Relaxed structures from a DFT study of these cases:
- a Ga vacancy near the interface of amorphous Al2O3 on amorphous InGaZnO4
- a Ga vacancy with added H near the interface of amorphous Al2O3 on amorphous InGaZnO4

They can include metastable forms and reference structures, such as a clean host or a free molecule. Learned potentials proposed many of the starting structures, and made any amorphous part.

A periodic cell (Al52Ga19In20O158Zn20, charge +1), relaxed in r2SCAN:
269
Lattice="11 0 0 0 11 0 0 0 25.6374" pbc="T T T"
O 7.588 9.476 0.222
Ga 8.301 3.741 0.327
O 0.289 9.909 0.254
In 2.576 3.927 0.502
Zn 6.955 0.247 0.689
Zn 3.563 0.509 0.669
O 5.707 7.174 0.669
Ga 5.695 5.285 1.099
O 8.965 5.313 1.117
In 3.571 7.487 1.097
O 1.387 7.703 1.142
In 9.417 9.074 1.071
O 5.862 3.205 1.194
In 10.945 6.128 1.174
O 3.84 5.362 1.325
O 3.097 2.176 1.633
O 9.076 2.641 1.621
Zn 10.978 2.877 1.65
O 3.351 9.78 1.585
O 0.413 0.958 1.758
Zn 1.473 9.619 1.863
O 0.924 4.453 2.191
O 5.825 0.265 2.349
O 9.639 7.52 2.549
O 8.797 10.581 2.481
Ga 5.791 2.091 2.595
O 6.374 5.522 2.896
Zn 8.432 5.795 2.981
Ga 10.373 0.28 3.104
O 4.267 7.659 3.118
Ga 2.824 1.98 3.421
Zn 8.824 2.842 3.516
O 0.399 9.702 3.515
In 4.276 9.841 3.485
O 1.05 6.695 3.737
O 7.14 2.052 3.868
O 4.571 2.64 3.916
Zn 4.966 4.651 3.992
Ga 1.325 4.85 3.982
Ga 10.725 7.957 3.991
O 2.893 0.312 4.123
In 7.367 10.883 4.152
O 9.324 4.511 4.277
Zn 2.861 7.097 4.333
In 5.991 7.279 4.344
O 1.634 2.971 4.369
O 6.028 9.34 4.445
O 10.088 1.433 4.512
O 3.188 5.152 4.601
O 7.888 6.84 5.038
Zn 1.607 10.173 5.051
O 2.963 8.819 5.177
Ga 5.67 2.356 5.53
O 8.744 10.028 5.508
Zn 0.071 2.903 5.634
O 6.124 4.172 5.576
O 10.608 8.068 5.79
O 0.804 4.842 5.902
O 6.482 0.797 5.959
In 8.259 4.936 5.99
O 5.009 6.8 6.188
In 2.733 3.926 6.348
In 9.743 0.503 6.524
In 8.623 8.2 6.617
O 4.106 2.264 6.662
Zn 0.254 6.476 6.747
O 0.803 10.693 6.743
O 9.654 2.604 7.036
In 3.797 8.257 7.02
Zn 2.693 0.809 7.224
O 1.446 2.423 7.16
Zn 5.634 5.33 7.347
O 9.371 6.243 7.411
O 4.088 10.311 7.511
O 1.681 7.621 7.628
In 6.246 10.72 7.701
O 7.376 4.408 7.834
O 6.947 8.716 7.805
Ga 0.75 9.226 7.888
O 3.918 4.466 8.029
O 8.331 0.383 8.132
In 7.991 2.513 8.527
O 10.007 9.031 8.547
Ga 4.341 2.574 8.608
O 6.004 1.751 8.71
In 0.161 2.976 8.746
Zn 8.545 5.465 9.05
O 4.077 8.2 9.134
O 3.276 1.063 9.216
O 5.758 5.964 9.38
O 1.806 9.657 9.411
O 10.874 1.038 9.453
In 6.16 7.973 9.628
Ga 3.793 10.06 9.551
O 9.378 3.754 9.667
Zn 2.121 7.57 9.672
Ga 4.143 5.225 9.815
O 1.597 3.765 9.979
O 5.716 10.181 9.989
In 9.268 10.903 9.951
Zn 1.549 0.462 10.109
Ga 9.898 7.93 10.07
O 8.23 7.085 10.183
O 4.407 3.415 10.348
O 0.286 6.842 10.321
Zn 6.095 1.107 10.587
O 8.015 1.483 10.604
O 2.861 6.145 10.662
Ga 2.817 2.957 11.197
O 9.755 9.391 11.261
In 1.087 5.246 11.495
O 3.411 9.768 11.636
O 2.083 1.377 11.676
In 9.136 2.828 11.725
Zn 7.981 6.438 12.032
O 5.212 1.275 12.258
O 10.927 3.579 12.286
O 6.017 7.537 12.306
O 8.16 4.629 12.38
O 2.728 4.149 12.591
O 4.705 6.816 12.583
Zn 4.924 10.396 12.559
O 10.059 0.977 12.758
Ga 0.864 1.321 13.003
Ga 9.929 9.159 13.088
Ga 2.356 9.304 13.085
O 8.456 7.921 13.245
O 3.881 7.632 13.35
O 0.682 8.359 13.274
O 0.435 5.674 13.514
Ga 5.967 2.135 13.636
Zn 4.163 4.701 13.579
O 7.815 2.273 13.721
O 5.893 3.954 13.898
Ga 6.785 8.336 13.907
O 1.539 10.813 13.854
Al 7.788 4.146 14.032
O 6.242 10.106 14.002
Al 0.07 4.034 14.059
O 0.937 2.508 14.348
Al 0.665 7.051 14.498
O 9.59 9.99 14.673
In 9.342 1.121 14.795
O 9.442 3.848 14.857
O 3.15 9.237 14.904
O 7.519 5.677 14.999
O 5.351 1.481 15.303
O 4.197 5.744 15.31
Al 3.772 7.567 15.303
O 5.803 7.627 15.341
O 2.082 6.797 15.453
O 10.308 7.285 15.588
Al 2.01 10.464 15.558
Al 6.199 10.942 15.607
O 3.134 3.458 15.754
Al 5.889 5.737 15.837
O 0.724 4.325 15.995
Al 2.472 5.108 16.027
Al 8.756 6.513 16.014
Al 1.45 2.554 16.054
Al 9.926 9.001 16.139
O 7.819 0.369 16.169
O 2.306 1.027 16.256
O 8.253 8.246 16.348
O 0.593 9.665 16.332
Al 4.639 2.782 16.378
O 10.564 1.912 16.489
Al 9.825 3.598 16.672
O 5.814 4.113 16.704
O 5.589 9.77 16.772
Al 6.599 8.236 16.972
O 8.961 5.18 17.18
O 8.104 2.84 17.256
O 3.945 7.713 17.251
O 6.668 6.386 17.411
Al 7.309 4.365 17.634
O 2.816 10.2 17.645
Al 7.914 1.171 17.756
O 2.524 5.284 17.791
O 4.349 1.974 17.896
Al 4.261 9.339 17.852
O 1.594 2.626 18.008
Al 1.08 9.62 18.039
Al 2.687 1.084 18.106
Al 2.78 6.914 18.354
O 10.21 9.12 18.44
O 10.368 3.549 18.48
O 6.513 0.544 18.635
Al 10.921 1.809 18.594
Al 1.192 4.34 18.627
O 1.418 7.987 18.552
O 9.356 0.816 18.711
O 6.79 8.521 18.728
O 0.929 0.234 18.784
O 0.153 5.783 18.865
Al 9.499 5.077 19.22
Al 7.243 6.794 19.177
O 7.515 4.768 19.344
O 8.984 6.87 19.332
Al 10.737 7.47 19.254
Al 5.158 1.542 19.457
O 4.588 9.356 19.632
Al 9.505 10.304 19.613
O 3.386 0.916 19.846
Al 6.414 9.991 19.809
O 3.504 6.745 19.946
O 1.911 4.263 20.324
O 0.484 1.935 20.403
O 6.026 2.823 20.446
O 5.986 6.406 20.373
O 8.034 10.195 20.505
Al 1.005 0.218 20.688
Al 6.183 4.638 20.811
Al 4.879 7.779 20.769
O 2.114 9.786 20.832
O 5.596 0.376 20.869
O 9.811 4.729 20.939
Al 3.795 10.515 20.934
O 0.151 7.507 20.981
O 10.491 10.353 21.032
Al 2.979 5.487 21.068
Al 1.315 3.015 21.462
O 6.232 8.807 21.456
O 4.403 4.579 21.638
Al 6.625 1.677 21.826
Al 0.081 5.813 21.816
Al 1.698 8.2 21.776
O 3.635 8.243 22.019
Al 7.625 9.636 22.138
O 8.296 2.35 22.25
O 1.847 6.293 22.154
O 7.221 4.863 22.314
Al 8.91 4.21 22.396
O 1.014 0.493 22.501
O 2.711 2.466 22.483
O 0.453 3.979 22.637
O 3.89 10.95 22.748
Al 10.636 10.252 22.848
Al 4.16 3.376 22.924
O 7.002 0.11 23.005
O 9.091 9.085 22.978
O 5.633 2.416 23.127
O 9.804 5.962 23.079
Al 2.481 0.863 23.297
O 0.797 8.879 23.273
O 5.045 6.434 23.6
Al 6.599 5.754 23.729
Al 4.154 7.897 23.653
Al 5.366 10.824 23.745
Al 9.287 7.474 23.77
Al 8.73 1.732 23.876
O 10.025 0.534 24.174
O 9.333 3.552 24.212
O 7.593 7.167 24.206
Al 0.121 3.925 24.337
O 5.369 9.118 24.257
O 4.067 3.467 24.691
O 2.833 8.027 24.776
O 2.156 0.525 24.954
Al 5.726 2.643 25.031
Al 1.054 8.395 25.02
O 6.697 4.597 25.112
O 5.212 0.808 25.229
O 7.52 1.952 25.18
O 1.003 5.143 25.224
O 10.278 7.665 25.232
Al 6.563 8.217 25.219
O 0.598 2.568 25.358
Al 0.457 0.734 25.515

A periodic cell (Al52Ga19In20O158Zn20, charge +1), relaxed in r2SCAN:
269
Lattice="11 0 0 0 11 0 0 0 25.6374" pbc="T T T"
O 7.589 9.489 0.212
O 0.288 9.919 0.249
Ga 8.305 3.753 0.32
In 2.576 3.934 0.496
Zn 6.968 0.26 0.694
Zn 3.565 0.511 0.656
O 5.709 7.19 0.676
Ga 5.694 5.296 1.093
O 8.97 5.322 1.119
In 3.568 7.493 1.092
O 1.385 7.712 1.143
In 9.415 9.083 1.065
O 5.854 3.21 1.189
In 10.947 6.138 1.175
O 3.839 5.368 1.324
O 3.096 2.18 1.624
O 9.069 2.647 1.615
Zn 10.969 2.886 1.642
O 3.34 9.788 1.577
O 0.406 0.967 1.755
Zn 1.462 9.629 1.863
O 0.92 4.455 2.188
O 5.812 0.268 2.344
O 9.629 7.537 2.549
O 8.773 10.601 2.462
Ga 5.763 2.095 2.587
O 6.363 5.529 2.888
Zn 8.424 5.811 2.978
Ga 10.35 0.294 3.09
O 4.247 7.662 3.115
Ga 2.806 1.988 3.407
Zn 8.795 2.849 3.504
O 0.375 9.715 3.508
In 4.251 9.842 3.479
O 1.018 6.694 3.743
O 7.112 2.054 3.866
O 4.55 2.643 3.914
Zn 4.933 4.662 3.967
Ga 1.296 4.845 3.981
Ga 10.709 7.972 3.998
O 2.883 0.322 4.109
In 7.339 10.89 4.143
O 9.302 4.511 4.269
Zn 2.836 7.098 4.328
In 5.981 7.291 4.324
O 1.614 2.96 4.37
O 10.054 1.441 4.504
O 5.995 9.356 4.456
O 3.155 5.149 4.592
O 7.878 6.848 5.013
Zn 1.591 10.209 5.035
O 2.925 8.829 5.16
Ga 5.655 2.365 5.526
O 6.094 4.186 5.545
O 8.714 10.011 5.477
Zn 0.049 2.884 5.633
O 10.597 8.073 5.804
O 0.767 4.815 5.893
O 6.508 0.833 5.994
In 8.219 4.937 5.969
O 4.977 6.801 6.145
In 2.709 3.92 6.341
In 9.685 0.493 6.498
In 8.595 8.196 6.62
O 4.099 2.274 6.673
Zn 0.204 6.438 6.736
O 0.743 10.707 6.707
In 3.777 8.255 6.996
O 9.632 2.587 7.05
Zn 2.676 0.807 7.236
O 1.426 2.424 7.188
Zn 5.596 5.335 7.304
O 9.321 6.217 7.395
O 4.046 10.308 7.495
O 1.662 7.568 7.575
In 6.211 10.707 7.705
O 7.321 4.379 7.801
O 6.906 8.694 7.776
Ga 0.69 9.167 7.763
O 3.88 4.495 8.011
O 8.324 0.379 8.151
In 7.921 2.492 8.516
O 9.963 8.989 8.464
Ga 4.331 2.58 8.623
In 0.091 2.981 8.73
O 5.967 1.734 8.778
Zn 8.417 5.484 9.032
O 4.051 8.161 9.109
O 3.248 1.076 9.218
O 5.764 5.977 9.34
O 1.748 9.643 9.274
Ga 3.762 10.009 9.541
O 10.847 1.129 9.636
O 9.29 3.776 9.649
Zn 2.066 7.572 9.61
In 6.157 7.987 9.65
Ga 4.129 5.303 9.771
O 5.704 10.16 9.868
O 1.439 3.863 10.011
Ga 9.861 7.931 10.022
In 9.254 10.914 9.97
Zn 1.537 0.411 10.053
O 8.204 7.078 10.187
O 4.329 3.493 10.327
O 0.251 6.84 10.275
Zn 6.074 0.931 10.665
O 7.971 1.465 10.651
O 2.831 6.174 10.657
Ga 2.73 3.111 11.137
O 9.744 9.365 11.193
In 1.043 5.329 11.511
O 3.232 9.859 11.489
O 2.079 1.476 11.628
In 9.009 2.953 11.644
Zn 8.043 6.577 12.121
O 6.031 7.614 12.249
O 5.139 1.411 12.262
O 10.875 3.28 12.374
O 8.212 4.737 12.425
O 4.751 6.865 12.492
Zn 3.562 0.465 12.552
O 2.649 4.175 12.64
O 10.147 0.473 12.821
Ga 0.75 1.373 12.902
Ga 2.466 9.125 13.031
Ga 9.952 9.459 13.08
O 8.46 8.103 13.238
O 3.899 7.639 13.285
O 0.698 8.431 13.281
O 0.257 5.637 13.443
O 7.929 2.251 13.644
Zn 4.187 4.565 13.602
Ga 6.081 2.022 13.665
O 1.94 10.943 13.703
Ga 6.754 8.544 13.837
O 5.948 3.875 13.883
Al 7.8 4.159 14.045
Al 0.037 3.972 14.112
O 6.433 10.286 14.081
O 0.778 2.339 14.419
Al 0.622 7.042 14.423
O 9.627 9.977 14.834
In 9.39 1.069 14.866
O 9.414 3.825 14.928
O 3.186 9.194 14.891
O 7.548 5.684 15.008
O 5.402 1.502 15.341
O 4.24 5.742 15.264
O 2.1 6.748 15.288
Al 3.806 7.551 15.264
O 5.836 7.665 15.304
Al 2.105 10.476 15.485
O 10.361 7.259 15.618
O 3.17 3.444 15.684
Al 6.267 10.967 15.668
Al 5.919 5.788 15.817
O 0.79 4.316 15.868
Al 2.496 5.105 15.956
Al 8.793 6.521 16.012
Al 1.461 2.544 16.061
Al 10.001 8.971 16.242
O 7.86 0.452 16.252
O 2.332 1.024 16.252
O 0.711 9.662 16.284
Al 4.676 2.807 16.373
O 8.315 8.213 16.424
O 10.553 1.927 16.585
Al 9.741 3.57 16.737
O 5.823 4.153 16.689
O 5.63 9.775 16.797
Al 6.644 8.251 16.955
O 8.965 5.202 17.209
O 3.935 7.712 17.221
O 8.078 2.891 17.352
O 6.657 6.398 17.423
Al 7.281 4.439 17.658
O 2.51 5.301 17.727
O 2.894 10.236 17.676
Al 7.923 1.217 17.832
O 4.367 2.02 17.901
Al 4.304 9.321 17.855
O 1.624 2.652 17.986
Al 1.168 9.655 17.995
Al 2.724 1.102 18.102
Al 2.784 6.915 18.332
O 10.234 9.149 18.354
O 10.399 3.583 18.493
O 1.441 8.017 18.539
Al 10.94 1.824 18.583
Al 1.209 4.359 18.621
O 6.513 0.563 18.661
O 6.79 8.534 18.731
O 0.956 0.248 18.765
O 9.37 0.85 18.766
O 0.178 5.814 18.856
Al 9.515 5.118 19.213
Al 7.258 6.827 19.192
Al 10.766 7.5 19.235
O 9.007 6.913 19.335
O 7.519 4.821 19.368
Al 5.167 1.571 19.465
O 4.603 9.365 19.645
Al 9.525 10.304 19.59
Al 6.424 10.006 19.813
O 3.404 0.95 19.852
O 3.512 6.749 19.924
O 1.93 4.277 20.312
O 0.511 1.946 20.387
O 6.04 2.851 20.449
O 5.996 6.438 20.393
O 8.056 10.186 20.493
Al 1.023 0.227 20.672
Al 6.195 4.667 20.82
Al 4.884 7.802 20.768
O 2.141 9.805 20.831
O 5.608 0.399 20.882
O 9.821 4.758 20.931
Al 3.814 10.545 20.929
O 0.172 7.533 20.965
O 10.519 10.339 21.006
Al 2.99 5.505 21.062
Al 1.327 3.03 21.453
O 6.236 8.834 21.469
O 4.412 4.6 21.642
Al 6.634 1.7 21.827
Al 0.087 5.839 21.805
Al 1.713 8.217 21.77
O 3.638 8.229 22.021
O 1.849 6.301 22.146
Al 7.64 9.652 22.135
O 8.307 2.367 22.244
O 7.235 4.879 22.321
Al 8.927 4.226 22.391
O 1.018 0.504 22.487
O 2.718 2.48 22.48
O 0.45 3.983 22.628
O 3.897 10.961 22.747
Al 10.648 10.261 22.831
Al 4.165 3.392 22.922
O 7.021 0.128 23.007
O 9.105 9.098 22.971
O 5.641 2.433 23.128
O 9.816 5.981 23.073
Al 2.484 0.873 23.289
O 0.807 8.89 23.268
O 5.053 6.439 23.623
Al 6.609 5.765 23.735
Al 4.159 7.901 23.656
Al 5.378 10.832 23.739
Al 9.293 7.488 23.768
Al 8.732 1.74 23.869
O 10.032 0.545 24.163
O 9.338 3.567 24.21
O 7.601 7.181 24.208
Al 0.127 3.934 24.331
O 5.369 9.128 24.255
O 4.07 3.477 24.689
O 2.833 8.033 24.775
O 2.155 0.534 24.945
Al 5.727 2.648 25.03
Al 1.055 8.405 25.017
O 6.704 4.611 25.119
O 5.217 0.815 25.223
O 7.524 1.964 25.175
O 1.006 5.152 25.222
O 10.282 7.675 25.229
Al 6.562 8.227 25.217
O 0.599 2.578 25.354
Al 0.457 0.743 25.506

A periodic cell (Al52Ga19In20O158Zn20, net moment 1 μB), relaxed in r2SCAN:
269
Lattice="11 0 0 0 11 0 0 0 25.6374" pbc="T T T"
O 7.582 9.48 0.229
O 0.27 9.901 0.241
Ga 8.275 3.725 0.299
In 2.563 3.916 0.506
Zn 6.88 0.242 0.596
Zn 3.598 0.486 0.651
O 5.697 7.177 0.653
Ga 5.686 5.286 1.089
O 8.968 5.296 1.062
In 10.95 6.103 1.146
In 3.561 7.485 1.084
O 1.375 7.689 1.118
In 9.407 9.062 1.095
O 5.872 3.205 1.185
O 3.83 5.363 1.329
O 3.361 9.731 1.536
O 3.1 2.161 1.604
O 9.037 2.612 1.583
Zn 10.939 2.843 1.635
O 0.415 0.934 1.739
Zn 1.491 9.62 1.822
O 5.659 0.278 2.153
O 0.913 4.402 2.175
O 9.692 7.468 2.53
Ga 5.798 2.045 2.561
O 8.851 10.477 2.607
O 6.389 5.527 2.876
Zn 8.443 5.758 2.918
Ga 10.436 0.242 3.126
O 4.345 7.677 3.104
Ga 2.873 1.926 3.389
In 4.403 9.855 3.388
Zn 8.822 2.762 3.494
O 0.473 9.658 3.504
O 1.155 6.632 3.688
O 7.129 1.921 3.854
O 4.606 2.599 3.905
Ga 10.83 7.886 3.938
Zn 5 4.627 3.976
Ga 1.345 4.778 3.965
O 2.971 0.249 4.074
O 9.294 4.472 4.188
Zn 2.956 7.047 4.333
In 6.073 7.321 4.317
O 10.057 1.433 4.445
O 1.678 2.887 4.352
O 6.174 9.405 4.373
In 7.618 10.891 4.403
O 3.213 5.088 4.591
O 7.956 6.852 5.016
Zn 1.71 10.086 5.009
O 3.067 8.753 5.199
Ga 5.723 2.291 5.518
O 6.16 4.116 5.526
Zn 0.096 2.669 5.614
O 10.737 7.963 5.732
O 8.948 10.061 5.77
O 0.791 4.709 5.853
In 8.301 4.926 5.913
O 6.676 0.862 6.137
O 5.084 6.738 6.12
In 2.745 3.81 6.291
O 4.147 2.176 6.63
In 8.767 8.132 6.628
Zn 0.35 6.37 6.699
O 1.032 10.56 6.77
In 3.929 8.195 7.024
In 9.965 0.259 7.109
O 9.724 2.401 7.109
Zn 2.788 0.679 7.208
O 1.489 2.326 7.153
Zn 5.67 5.22 7.249
O 9.453 6.151 7.345
O 4.198 10.227 7.542
O 1.846 7.419 7.63
O 7.458 4.314 7.733
O 7.004 8.644 7.73
Ga 0.962 9.035 7.843
In 6.322 10.678 7.822
O 3.926 4.378 7.997
O 10.181 8.882 8.341
O 8.341 0.268 8.479
In 7.981 2.427 8.476
Ga 4.312 2.505 8.605
In 0.185 2.909 8.713
O 5.991 1.765 8.771
Zn 8.551 5.423 8.961
O 10.894 0.865 9.249
O 3.28 1 9.187
O 5.856 5.85 9.22
O 4.167 8.104 9.157
O 1.897 9.528 9.421
In 6.273 7.88 9.523
O 9.396 3.739 9.622
Ga 4.255 5.158 9.744
Zn 2.271 7.45 9.733
Ga 3.871 9.961 9.657
Ga 10.001 7.946 9.945
Zn 1.592 0.358 10.044
O 1.484 3.87 9.963
O 5.771 10.185 9.965
O 8.387 7.014 10.095
O 0.409 6.859 10.313
In 9.322 0.133 10.421
O 4.318 3.372 10.37
Zn 6.011 1.11 10.648
O 7.913 1.647 10.694
O 3.086 6.053 10.796
Ga 2.698 3.06 11.209
O 9.768 9.296 11.168
O 1.896 1.475 11.548
In 0.802 5.201 11.504
In 8.915 3.13 11.643
O 3.433 9.864 11.643
O 6.212 7.391 11.69
Zn 8.196 6.708 12.069
O 10.763 3.498 12.35
O 5.199 1.332 12.352
O 8.188 4.881 12.434
O 10.105 0.492 12.533
O 5.864 8.335 12.547
O 2.434 4.179 12.65
Zn 4.923 10.426 12.714
Zn 3.375 5.79 12.848
Ga 0.809 1.193 12.95
Ga 2.406 9.156 13.103
Ga 9.989 9.461 13.073
O 3.384 7.567 13.337
O 8.503 8.165 13.264
O 0.572 8.433 13.373
O 0.211 5.71 13.55
O 7.834 2.364 13.598
Ga 5.933 2.3 13.682
O 1.651 10.791 13.772
O 5.979 4.134 13.995
Al 10.986 4.014 14.117
Al 7.837 4.261 14.051
O 6.279 10.251 14.155
Ga 7.02 8.547 14.286
O 0.56 2.278 14.384
Al 0.469 7.105 14.585
In 9.307 1.258 14.849
O 9.558 10.168 14.763
O 9.364 3.794 14.936
O 7.536 5.76 15.011
O 3.231 9.34 15.018
O 3.976 5.743 15.094
Al 3.644 7.585 15.192
O 5.343 1.629 15.346
Al 5.712 5.49 15.258
O 5.676 7.547 15.275
O 1.908 6.858 15.546
Al 1.995 10.491 15.502
Al 6.15 0.071 15.722
O 10.13 7.38 15.74
O 3.018 3.425 15.768
O 0.699 4.306 15.854
Al 2.421 5.121 15.937
Al 1.359 2.551 16.056
O 7.978 8.444 16.142
O 7.776 0.535 16.226
Al 8.538 6.632 16.208
Al 9.853 9.126 16.203
O 2.217 1.033 16.261
O 0.587 9.703 16.291
Al 4.553 2.886 16.4
O 10.473 1.965 16.62
O 5.675 4.287 16.671
Al 9.688 3.621 16.759
O 5.507 9.82 16.788
Al 6.348 8.173 16.954
O 8.974 5.228 17.226
O 7.964 2.98 17.315
O 3.961 7.728 17.28
O 6.897 6.477 17.428
Al 7.187 4.573 17.599
O 2.456 5.296 17.733
O 2.765 10.277 17.733
Al 7.838 1.304 17.814
Al 4.182 9.379 17.849
O 4.29 2.048 17.907
O 1.536 2.654 18.016
Al 1.05 9.679 17.992
Al 2.639 1.139 18.103
Al 2.719 6.931 18.297
O 10.101 9.184 18.316
O 10.331 3.602 18.519
O 1.364 8.043 18.52
O 6.435 0.606 18.628
Al 10.859 1.855 18.605
Al 1.164 4.37 18.634
O 6.699 8.567 18.705
O 0.814 0.25 18.794
O 9.264 0.918 18.775
O 0.138 5.822 18.887
Al 9.454 5.13 19.204
Al 7.238 6.893 19.206
Al 10.72 7.513 19.227
O 8.978 6.95 19.346
O 7.465 4.847 19.352
Al 5.097 1.605 19.461
O 4.53 9.409 19.637
Al 9.462 10.36 19.572
Al 6.354 10.042 19.775
O 3.323 0.984 19.857
O 3.439 6.778 19.908
O 1.897 4.277 20.315
O 0.446 1.961 20.413
O 5.992 2.876 20.43
O 5.941 6.468 20.364
O 7.988 10.197 20.457
Al 0.951 0.239 20.68
Al 4.821 7.828 20.733
Al 6.164 4.694 20.787
O 2.074 9.817 20.827
O 5.552 0.431 20.861
O 9.768 4.779 20.925
Al 3.741 10.567 20.907
Al 2.945 5.524 21.045
O 0.124 7.559 20.959
O 10.437 10.366 21.011
Al 1.294 3.038 21.455
O 6.175 8.852 21.452
O 4.368 4.623 21.625
Al 6.594 1.726 21.8
Al 0.038 5.854 21.786
Al 1.669 8.224 21.76
O 3.591 8.235 22.009
O 1.798 6.31 22.131
Al 7.595 9.657 22.098
O 8.272 2.375 22.221
O 7.2 4.896 22.299
Al 8.89 4.234 22.381
O 0.977 0.501 22.496
O 2.681 2.489 22.49
O 0.407 3.99 22.617
O 3.848 10.958 22.718
Al 10.597 10.258 22.83
Al 4.129 3.417 22.91
O 6.984 0.136 22.97
O 9.051 9.096 22.954
O 5.613 2.473 23.096
O 9.78 5.989 23.068
Al 2.449 0.875 23.29
O 0.76 8.888 23.261
O 5.02 6.441 23.608
Al 4.131 7.904 23.637
Al 6.576 5.768 23.72
Al 5.339 10.825 23.68
Al 8.705 1.735 23.84
Al 9.26 7.494 23.763
O 9.991 0.53 24.155
O 9.31 3.556 24.189
O 7.57 7.18 24.199
O 5.35 9.133 24.241
Al 0.102 3.913 24.32
O 4.048 3.496 24.68
O 2.808 8.027 24.755
O 2.148 0.519 24.948
Al 5.705 2.666 24.998
Al 1.03 8.392 25.003
O 5.178 0.834 25.134
O 7.49 1.956 25.137
O 6.673 4.601 25.093
O 1 5.123 25.205
O 10.253 7.67 25.224
Al 6.546 8.231 25.208
O 0.566 2.552 25.337
Al 0.445 0.721 25.499
